Relaxed surfaces of AsSb3S4Br4 (P1)

Miller indices refer to the conventional cell with roughly a = 8.3 Å, b = 4.0 Å, c = 9.8 Å, alpha = 90.0°, beta = 90.0°, gamma = 90.0°. A slab's termination, or an adsorbate's site, needn't be the most stable one. Unless it was free, the lattice is the bulk crystal's, which may come from another functional.

A (100) slab (2 As, 8 Br, 8 S and 6 Sb atoms), relaxed in r2SCAN+rVV10 with the first 10 atoms held:
24
Lattice="3.9615 0 0 0.0495 9.6759 0 0 0 29.3901" pbc="T T F"
Sb 3.84 3.524 11.609
Br 3.905 8.022 12.47
Br 1.935 1.711 12.716
Sb 1.915 6.142 13.559
S 3.894 4.398 13.934
S 1.805 9.349 15.456
As 3.333 1.267 15.943
Br 3.825 6.592 16.624
Br 1.88 3.134 16.828
Sb 1.64 8.424 17.757
S 1.998 9.342 7.1
As 3.498 1.237 7.689
Br 3.974 6.57 8.252
Br 2.062 3.142 8.506
Sb 1.761 8.321 9.357
S 3.827 0.465 9.784
S 1.921 5.294 11.238
S 3.657 0.522 18.089
S 1.735 5.29 19.544
Sb 3.614 3.473 19.953
Br 3.746 8.052 20.817
Br 1.751 1.718 21.039
Sb 1.679 6.138 21.825
S 3.707 4.406 22.277

A (100) slab (2 As, 8 Br, 8 S and 6 Sb atoms), relaxed in r2SCAN+rVV10 with the first 10 atoms held:
24
Lattice="3.9615 0 0 0.0495 9.6759 0 0 0 29.4487" pbc="T T F"
As 3.496 1.221 11.85
Br 3.988 6.547 12.53
Br 2.043 3.089 12.734
Sb 1.803 8.378 13.663
S 3.819 0.478 13.992
S 1.921 5.293 15.456
Sb 3.84 3.524 15.832
Br 3.905 8.022 16.693
Br 1.935 1.711 16.939
Sb 1.915 6.142 17.782
S 2.125 5.233 7.099
Sb 0.133 3.487 7.582
Br 0.121 7.959 8.355
Br 2.121 1.637 8.629
Sb 2.182 6.183 9.394
S 0.134 4.381 9.843
S 1.966 9.303 11.368
S 3.891 4.402 18.16
S 1.79 9.389 19.666
As 3.263 1.378 20.193
Br 3.819 6.596 20.918
Br 1.835 3.164 21.043
Sb 1.545 8.509 21.92
S 3.624 0.604 22.337

A (10-1) slab (2 As, 8 Br, 8 S and 6 Sb atoms), relaxed in r2SCAN+rVV10 with the first 10 atoms held:
24
Lattice="3.9615 0 0 0.2125 12.7241 0 0 0 24.822" pbc="T T F"
S 4.106 12.461 9.994
S 3.868 6.815 10.604
Sb 1.915 1.301 10.85
Br 3.905 3.437 11.255
Br 2.093 9.613 11.358
Br 4.038 12.364 13.464
Br 1.984 5.823 13.64
Sb 3.889 7.918 13.987
S 1.805 2.489 14.382
S 1.97 9.502 14.859
Br 3.96 5.061 7.15
Br 2.153 11.253 7.265
Sb 3.865 0.591 7.691
S 1.969 7.898 8.041
S 1.923 2.181 8.533
Sb 1.778 5.682 9.143
As 3.546 8.752 9.463
Sb 1.599 0.327 15.535
As 3.352 3.391 15.84
S 3.941 7.047 16.317
S 3.684 1.419 16.971
Sb 1.956 8.617 17.143
Br 3.958 10.727 17.622
Br 1.909 4.207 17.665

A (20-1) slab (3 As, 12 Br, 12 S and 9 Sb atoms), relaxed in r2SCAN+rVV10 with the first 17 atoms held:
36
Lattice="3.9615 0 0 0.2619 21.0213 0 0 0 26.5989" pbc="T T F"
Br 4.038 14.951 10.968
S 2.018 17.945 10.986
S 3.894 1.865 11.457
Br 3.905 5.773 11.547
Sb 1.915 3.615 11.803
As 3.595 19.216 12.064
Sb 1.852 16.185 12.733
Sb 3.889 10.868 12.804
Br 1.984 8.766 13.104
S 1.97 12.642 13.159
Br 2.142 20.581 13.615
S 3.918 17.686 13.738
Br 3.825 2.816 14.796
S 1.805 5.81 14.814
S 3.943 10.751 15.285
Br 3.955 14.659 15.374
Sb 1.964 12.501 15.631
Br 3.945 6.126 7.1
S 1.965 9.123 7.151
As 3.512 10.336 8.316
Sb 1.735 7.296 8.823
Sb 3.847 1.985 9.005
Br 2.207 20.913 9.224
S 1.921 3.76 9.326
Br 2.074 11.747 9.823
S 3.842 8.788 9.928
As 3.355 7.107 15.93
Sb 1.611 4.089 16.564
Sb 3.888 19.651 16.623
Br 2.001 17.613 16.925
S 1.728 0.461 16.963
Br 1.91 8.436 17.426
S 3.685 5.565 17.601
S 3.964 19.592 19.126
Br 3.724 2.5 19.223
Sb 1.7 0.337 19.393

A (101) slab (2 As, 8 Br, 8 S and 6 Sb atoms), relaxed in r2SCAN+rVV10 with the first 10 atoms held:
24
Lattice="3.9615 0 0 -0.1136 12.7932 0 0 0 24.8589" pbc="T T F"
S 3.868 8.581 9.992
S 0.095 1.474 10.609
Sb 1.803 7.018 10.896
Br 0.027 4.89 11.226
Br 1.984 11.434 11.429
Br -0.056 8.717 13.43
Br 2.043 2.395 13.629
As 3.496 0.4 14.17
S 1.921 5.839 14.265
S 1.805 11.666 14.837
Br 0.093 3.278 7.179
Br 2.112 9.688 7.276
S 2.085 0.399 7.937
As 3.553 7.741 7.904
S 1.99 6.203 8.559
Sb 2.107 2.578 9.131
Sb -0.052 12.139 9.388
Sb 1.899 7.984 15.466
Sb 3.848 4.744 15.732
S 3.825 1.25 16.278
S 3.893 6.928 16.919
Sb 1.622 12.472 17.144
Br 3.835 10.378 17.579
Br 1.926 4.051 17.712

A (201) slab (3 As, 12 Br, 12 S and 9 Sb atoms), relaxed in r2SCAN+rVV10 with the first 15 atoms held:
36
Lattice="3.9615 0 0 -0.0641 21.1049 0 0 0 26.4507" pbc="T T F"
As 3.496 0.802 10.953
Br 2.043 2.867 11.03
Br 1.984 12.152 11.624
S -0.018 15.1 11.685
S 1.921 5.966 12.663
Br 3.905 8.962 12.724
S 3.819 0.964 13.215
Br 3.875 18.177 13.293
Sb 1.689 20.307 13.612
Sb 3.84 4.488 13.705
Sb 1.915 7.663 14.467
As 3.383 13.014 14.765
Br 1.93 15.079 14.843
S 1.805 11.358 14.946
S 3.894 6.207 15.498
As 3.558 9.686 7.186
Br 2.123 11.748 7.194
S 2.009 8.004 7.261
S 1.973 14.864 8.814
Br -0.022 17.854 8.95
Br 0.03 5.905 9.418
S 3.882 9.801 9.417
Sb 1.759 7.967 9.733
Sb 3.908 13.416 9.886
Sb 1.989 16.582 10.597
S 1.868 20.244 11.134
Br 1.925 3.244 15.398
S 1.784 18.138 16.501
Br 3.85 0.061 16.576
S 3.713 13.196 17.032
Br 3.826 9.316 17.193
Sb 1.623 11.431 17.391
Sb 3.683 16.648 17.591
Sb 1.737 19.833 18.253
Br 1.802 15.425 19.282
S 3.757 18.409 19.358

A (001) slab (2 As, 8 Br, 8 S and 6 Sb atoms), relaxed in r2SCAN+rVV10 with the first 14 atoms held:
24
Lattice="3.9615 0 0 -0.163 8.3163 0 0 0 35.0316" pbc="T T F"
Br 3.856 4.022 11.904
Br 3.776 8.168 13.356
Sb 1.865 5.102 13.79
S 1.871 2.771 14.627
S 3.844 5.467 15.536
Sb 3.79 3.137 16.398
Br 1.994 0.037 16.816
Br 1.886 4.234 18.216
As 3.284 7.458 18.678
S 3.769 1.281 19.433
S 1.706 6.963 20.269
Sb 1.704 0.942 21.207
Br 3.806 3.97 21.58
Br 3.726 8.115 23.032
Br 1.863 8.302 7.118
As 3.305 7.559 8.939
S 3.791 1.374 9.699
S 1.773 7.004 10.572
Sb 1.693 0.964 11.474
Sb 1.834 5.047 23.442
S 1.832 2.744 24.322
S 3.812 5.461 25.213
Sb 3.82 3.168 26.106
Br 1.827 4.161 27.91

A (10-2) slab (3 As, 12 Br, 12 S and 9 Sb atoms), relaxed in r2SCAN+rVV10 with the first 18 atoms held:
36
Lattice="3.9615 0 0 0.3755 19.1965 0 0 0 30.1409" pbc="T T F"
Sb 4.215 18.209 12.349
Br 4.068 7.695 12.485
As 3.709 13.327 12.558
S 4.031 11.099 12.984
Br 3.988 3.382 13.32
S 1.921 0.221 13.694
S 4.269 16.631 14.267
Br 2.256 13.493 14.617
S 1.968 5.77 15.126
Sb 1.803 3.315 15.473
Br 2.147 9.162 15.523
Sb 2.29 17.826 15.591
Sb 4.052 11.026 16.541
Br 3.905 0.512 16.677
As 3.546 6.144 16.749
S 3.868 3.917 17.176
Br 4.201 15.396 17.512
S 2.133 12.235 17.886
Br 2.092 4.338 7.121
Sb 0.139 6.105 8.186
Br 4.126 10.603 9.146
S 2.101 7.37 9.507
S 0.119 4.573 10.11
S 2.136 12.983 10.931
Sb 1.944 10.52 11.224
Br 2.319 16.408 11.282
Sb 2.112 5.827 11.431
S 4.106 9.446 18.469
Br 2.097 6.313 18.755
S 2.192 17.821 19.292
Sb 1.945 15.406 19.694
Sb 2.105 10.663 19.758
Br 4.129 12.528 20.883
As 3.728 18.189 20.972
S 4.053 15.973 21.427
Br 2.285 18.5 22.914

A (102) slab (3 As, 12 Br, 12 S and 9 Sb atoms), relaxed in r2SCAN+rVV10 with the first 18 atoms held:
36
Lattice="3.9615 0 0 -0.2766 19.288 0 0 0 30.1119" pbc="T T F"
Br -0.136 10.397 12.398
Sb 3.84 4.518 12.505
As 3.22 19.206 12.474
S -0.068 6.966 12.929
Br 3.742 14.733 13.234
S 1.642 17.98 13.602
S 3.819 1.39 14.2
Br 1.935 4.555 14.628
S 1.758 12.284 14.961
Sb 1.752 14.72 15.407
Br 1.88 8.821 15.484
Sb 1.754 0.207 15.564
As 3.333 7.113 16.646
Br 3.662 17.591 16.57
Sb 3.677 11.712 16.677
S 3.731 14.16 17.101
Br 3.856 2.639 17.406
S 1.756 5.886 17.774
Br 1.915 13.624 7.065
As 3.356 12.067 8.271
Br -0.07 7.485 9.099
S 1.822 10.767 9.402
S 3.685 13.531 9.992
S 1.919 5.042 10.791
Sb 1.945 7.509 11.165
Br 2.052 1.543 11.263
Sb 1.58 12.278 11.324
S 3.659 8.594 18.375
Br 1.764 11.7 18.795
S 1.884 0.177 19.127
Sb 1.88 2.597 19.561
Sb 1.569 7.389 19.696
Br 3.79 5.511 20.77
Sb 3.587 18.907 20.873
S 3.862 2.047 21.291
Br 1.604 18.821 22.925
